Relaxed crystal structures

GaSbHBr (P3m1), relaxed in r2SCAN+rVV10:
{"group": "P3m1", "cell": {"a": 4.389, "c": 6.439}, "sites": [["Ga", "1b", "1/3", "2/3", 0.436], ["Br", "1b", "1/3", "2/3", 0.7997], ["Sb", "1c", "2/3", "1/3", 0.3199], ["H", "1c", "2/3", "1/3", 0.0573]]}

GaAsHBr (P3m1), relaxed in r2SCAN+rVV10:
{"group": "P3m1", "cell": {"a": 4.062, "c": 6.305}, "sites": [["Ga", "1b", "1/3", "2/3", 0.428], ["Br", "1b", "1/3", "2/3", 0.7972], ["As", "1c", "2/3", "1/3", 0.3161], ["H", "1c", "2/3", "1/3", 0.0774]]}

GaAsHI (P3m1), relaxed in r2SCAN+rVV10:
{"group": "P3m1", "cell": {"a": 4.109, "c": 6.725}, "sites": [["Ga", "1b", "1/3", "2/3", 0.416], ["I", "1b", "1/3", "2/3", 0.7916], ["As", "1c", "2/3", "1/3", 0.3105], ["H", "1c", "2/3", "1/3", 0.086]]}

GaAsHCl (P3m1), relaxed in r2SCAN+rVV10:
{"group": "P3m1", "cell": {"a": 4.05, "c": 6.003}, "sites": [["Ga", "1b", "1/3", "2/3", 0.437], ["Cl", "1b", "1/3", "2/3", 0.8015], ["As", "1c", "2/3", "1/3", 0.3209], ["H", "1c", "2/3", "1/3", 0.0709]]}

GaGe2AsH2Cl2 (P3m1), relaxed in r2SCAN+rVV10:
{"group": "P3m1", "cell": {"a": 4.047, "c": 12.215}, "sites": [["Ga", "1b", "1/3", "2/3", 0.2165], ["Cl", "1b", "1/3", "2/3", 0.3945], ["As", "1c", "2/3", "1/3", 0.1585], ["H", "1c", "2/3", "1/3", 0.0355], ["H", "1c", "2/3", "1/3", 0.5359], ["Ge", "1c", "2/3", "1/3", 0.6612], ["Ge", "1b", "1/3", "2/3", 0.7182], ["Cl", "1b", "1/3", "2/3", 0.8982]]}

Ga3Ge2As3H4Cl4 (P3m1), relaxed in r2SCAN+rVV10:
{"group": "P3m1", "cell": {"a": 4.049, "c": 24.208}, "sites": [["H", "1c", "2/3", "1/3", 0], ["As", "1c", "2/3", "1/3", 0.062], ["Ga", "1b", "1/3", "2/3", 0.0911], ["Cl", "1b", "1/3", "2/3", 0.1812], ["H", "1c", "2/3", "1/3", 0.2493], ["As", "1c", "2/3", "1/3", 0.3113], ["Ga", "1b", "1/3", "2/3", 0.3402], ["Cl", "1b", "1/3", "2/3", 0.4303], ["H", "1c", "2/3", "1/3", 0.4984], ["As", "1c", "2/3", "1/3", 0.5604], ["Ga", "1b", "1/3", "2/3", 0.5893], ["Cl", "1b", "1/3", "2/3", 0.6794], ["H", "1c", "2/3", "1/3", 0.7491], ["Ge", "1c", "2/3", "1/3", 0.8122], ["Ge", "1b", "1/3", "2/3", 0.8409], ["Cl", "1b", "1/3", "2/3", 0.932]]}

Ga4Ge2As4H5BrCl4 (P3m1), relaxed in r2SCAN+rVV10:
{"group": "P3m1", "cell": {"a": 4.05, "c": 30.491}, "sites": [["H", "1c", "2/3", "1/3", 0], ["As", "1c", "2/3", "1/3", 0.0493], ["Ga", "1b", "1/3", "2/3", 0.0724], ["Cl", "1b", "1/3", "2/3", 0.144], ["H", "1c", "2/3", "1/3", 0.1982], ["As", "1c", "2/3", "1/3", 0.2475], ["Ga", "1b", "1/3", "2/3", 0.2704], ["Cl", "1b", "1/3", "2/3", 0.342], ["H", "1c", "2/3", "1/3", 0.3962], ["As", "1c", "2/3", "1/3", 0.4454], ["Ga", "1b", "1/3", "2/3", 0.4684], ["Cl", "1b", "1/3", "2/3", 0.54], ["H", "1c", "2/3", "1/3", 0.5939], ["As", "1c", "2/3", "1/3", 0.6431], ["Ga", "1b", "1/3", "2/3", 0.6661], ["Cl", "1b", "1/3", "2/3", 0.7376], ["H", "1c", "2/3", "1/3", 0.7921], ["Ge", "1c", "2/3", "1/3", 0.8422], ["Ge", "1b", "1/3", "2/3", 0.8651], ["Br", "1b", "1/3", "2/3", 0.9424]]}

Ga8Ge2As8H9Cl8F (P3m1), relaxed in r2SCAN+rVV10:
{"group": "P3m1", "cell": {"a": 4.054, "c": 53.107}, "sites": [["H", "1c", "2/3", "1/3", 0], ["As", "1c", "2/3", "1/3", 0.0282], ["Ga", "1b", "1/3", "2/3", 0.041], ["Cl", "1b", "1/3", "2/3", 0.0822], ["H", "1c", "2/3", "1/3", 0.1128], ["As", "1c", "2/3", "1/3", 0.1411], ["Ga", "1b", "1/3", "2/3", 0.1542], ["Cl", "1b", "1/3", "2/3", 0.1953], ["H", "1c", "2/3", "1/3", 0.2259], ["As", "1c", "2/3", "1/3", 0.2542], ["Ga", "1b", "1/3", "2/3", 0.2672], ["Cl", "1b", "1/3", "2/3", 0.3084], ["H", "1c", "2/3", "1/3", 0.3391], ["As", "1c", "2/3", "1/3", 0.3674], ["Ga", "1b", "1/3", "2/3", 0.3805], ["Cl", "1b", "1/3", "2/3", 0.4217], ["H", "1c", "2/3", "1/3", 0.4524], ["As", "1c", "2/3", "1/3", 0.4806], ["Ga", "1b", "1/3", "2/3", 0.4937], ["Cl", "1b", "1/3", "2/3", 0.5349], ["H", "1c", "2/3", "1/3", 0.5656], ["As", "1c", "2/3", "1/3", 0.5939], ["Ga", "1b", "1/3", "2/3", 0.6069], ["Cl", "1b", "1/3", "2/3", 0.6481], ["H", "1c", "2/3", "1/3", 0.6788], ["As", "1c", "2/3", "1/3", 0.7071], ["Ga", "1b", "1/3", "2/3", 0.7202], ["Cl", "1b", "1/3", "2/3", 0.7614], ["H", "1c", "2/3", "1/3", 0.7921], ["As", "1c", "2/3", "1/3", 0.8203], ["Ga", "1b", "1/3", "2/3", 0.8334], ["Cl", "1b", "1/3", "2/3", 0.8746], ["H", "1c", "2/3", "1/3", 0.9057], ["Ge", "1c", "2/3", "1/3", 0.9345], ["Ge", "1b", "1/3", "2/3", 0.9469], ["F", "1b", "1/3", "2/3", 0.9806]]}
